Relaxed point defects in LaN10Gd6Zr2Na (P-6m2)

Each is one defect in a periodic cell, named by the atoms that it adds and removes. Nearby atoms may have rearranged, and its site needn't be the most stable one. Unless it was free, the lattice is the bulk crystal's, which may come from another functional.

One interstitial He atom (Gd24HeLa4N40Na4Zr8, net moment 168 μB), relaxed in r2SCAN with the lattice free:
81
Lattice="3.4528 5.9804 0 3.4528 -5.9804 0 0 0 -28.9122" pbc="T T T"
N 3.454 -3.988 -27.296
N 1.727 -0.998 -27.296
N 5.18 -0.998 -27.296
N 3.454 1.992 -27.296
Gd 3.454 -1.994 -25.858
Gd 1.727 0.996 -25.858
Gd 5.18 0.996 -25.858
Gd 3.454 3.986 -25.858
N 1.727 -2.991 -24.406
N 0 -0.001 -24.405
N 3.454 -0.001 -24.405
N 1.727 2.99 -24.405
Gd 3.453 -3.988 -22.955
Gd 1.727 -0.998 -22.955
Gd 5.18 -0.998 -22.956
Gd 3.454 1.993 -22.955
N 3.453 -1.995 -21.504
N 1.727 0.996 -21.507
N 5.18 0.997 -21.504
N 3.455 3.985 -21.504
Gd 0.001 -0.001 -20.052
Gd 3.454 -0.001 -20.052
Gd 1.727 2.99 -20.052
Gd 1.727 -2.991 -20.047
N 3.458 -3.99 -18.631
N 1.727 -0.993 -18.631
N 5.18 -0.998 -18.638
N 3.449 1.99 -18.631
Zr 3.46 -1.991 -17.209
Zr 1.727 0.996 -17.217
Zr 5.18 0.989 -17.209
Zr 3.447 3.99 -17.209
N 1.727 -2.991 -16.297
N 5.18 -2.981 -16.318
N 3.462 -0.006 -16.318
N 6.898 -0.006 -16.318
Na 3.365 -3.937 -14.462
Na 1.727 -1.1 -14.462
Na 5.18 -0.998 -14.462
He 1.727 0.996 -14.462
Na 3.542 2.044 -14.462
N 1.727 -2.991 -12.627
N 5.18 -2.981 -12.606
N 3.462 -0.006 -12.606
N 6.898 -0.006 -12.606
Zr 3.46 -1.991 -11.716
Zr 1.727 0.996 -11.707
Zr 5.18 0.989 -11.716
Zr 3.447 3.99 -11.716
N 3.458 -3.99 -10.294
N 1.727 -0.993 -10.294
N 5.18 -0.998 -10.286
N 3.449 1.99 -10.294
Gd 1.727 -2.991 -8.877
Gd 0.001 -0.001 -8.872
Gd 3.454 -0.001 -8.872
Gd 1.727 2.99 -8.872
N 3.453 -1.995 -7.42
N 1.727 0.996 -7.417
N 5.18 0.997 -7.42
N 3.455 3.985 -7.42
Gd 3.453 -3.988 -5.969
Gd 1.727 -0.998 -5.969
Gd 5.18 -0.998 -5.968
Gd 3.454 1.993 -5.969
N 1.727 -2.991 -4.518
N 0 -0.001 -4.519
N 3.454 -0.001 -4.519
N 1.727 2.99 -4.519
Gd 3.454 -1.994 -3.067
Gd 1.727 0.996 -3.067
Gd 5.18 0.996 -3.067
Gd 3.454 3.986 -3.067
N 3.454 -3.988 -1.629
N 1.727 -0.998 -1.629
N 5.18 -0.998 -1.628
N 3.454 1.992 -1.629
La 1.727 -2.991 -0.006
La 0.001 -0.001 -0.006
La 3.454 -0.001 -0.006
La 1.727 2.989 -0.006
